Relaxed crystal structures

Sr2YVO6 (P21/c), relaxed in r2SCAN:
{"group": "P2_1/n", "cell": {"a": 5.712, "b": 5.722, "c": 8.069, "beta": 89.62}, "sites": [["Sr", "4e", 0.0061, -0.0272, 0.2509], ["Y", "2c", 0.5, 0, 0.5], ["V", "2b", 0.5, 0, 0], ["O", "4e", 0.2422, 0.2002, 0.0338], ["O", "4e", 0.3024, 0.7391, 0.0355], ["O", "4e", 0.5652, 0.013, 0.2285]]}

TlSr2VO6 (P21/c), relaxed in r2SCAN:
{"group": "P2_1/n", "cell": {"a": 5.684, "b": 5.731, "c": 8.046, "beta": 89.66}, "sites": [["Sr", "4e", 0.0073, -0.0366, 0.2502], ["Tl", "2c", 0.5, 0, 0.5], ["V", "2b", 0.5, 0, 0], ["O", "4e", 0.236, 0.1918, 0.0365], ["O", "4e", 0.3112, 0.7343, 0.0407], ["O", "4e", 0.5727, 0.0182, 0.2273]]}

Sr2BiRhO6 (P21/c), relaxed in r2SCAN:
{"group": "P2_1/n", "cell": {"a": 5.748, "b": 5.781, "c": 8.113, "beta": 89.48}, "sites": [["Sr", "4e", 0.01, -0.0441, 0.2516], ["Bi", "2c", 0.5, 0, 0.5], ["Rh", "2b", 0.5, 0, 0], ["O", "4e", 0.2142, 0.2033, 0.0444], ["O", "4e", 0.2992, 0.7145, 0.0447], ["O", "4e", 0.585, 0.0189, 0.2432]]}

Sr2MgPoO6 (P21/c), relaxed in r2SCAN:
{"group": "P2_1/n", "cell": {"a": 5.737, "b": 5.741, "c": 8.097, "beta": 90.03}, "sites": [["Sr", "4e", 0.0055, -0.0275, 0.2493], ["Mg", "2c", 0.5, 0, 0.5], ["Po", "2b", 0.5, 0, 0], ["O", "4e", 0.222, 0.2155, 0.0343], ["O", "4e", 0.2862, 0.7212, 0.0351], ["O", "4e", 0.5661, 0.0133, 0.2469]]}

Sr2MgPoO6 (R-3), relaxed in r2SCAN:
{"group": "R-3", "cell": {"a": 5.761, "c": 13.892}, "sites": [["Sr", "6c", 0, 0, 0.25], ["Mg", "3a", 0, 0, 0], ["Po", "3b", 0, 0, 0.5], ["O", "18f", 0.5567, 0.9944, 0.2499]]}

Sr2MgPoO6 (R3), relaxed in r2SCAN:
{"group": "R3", "cell": {"a": 5.636, "c": 16.084}, "sites": [["Sr", "3a", 0, 0, 0.36], ["Sr", "3a", 0, 0, 0.6264], ["Mg", "3a", 0, 0, 0.152], ["Po", "3a", 0, 0, 0.8369], ["O", "9b", 0.3295, 0.0655, 0.2378], ["O", "9b", 0.6927, 0.96, 0.7579]]}
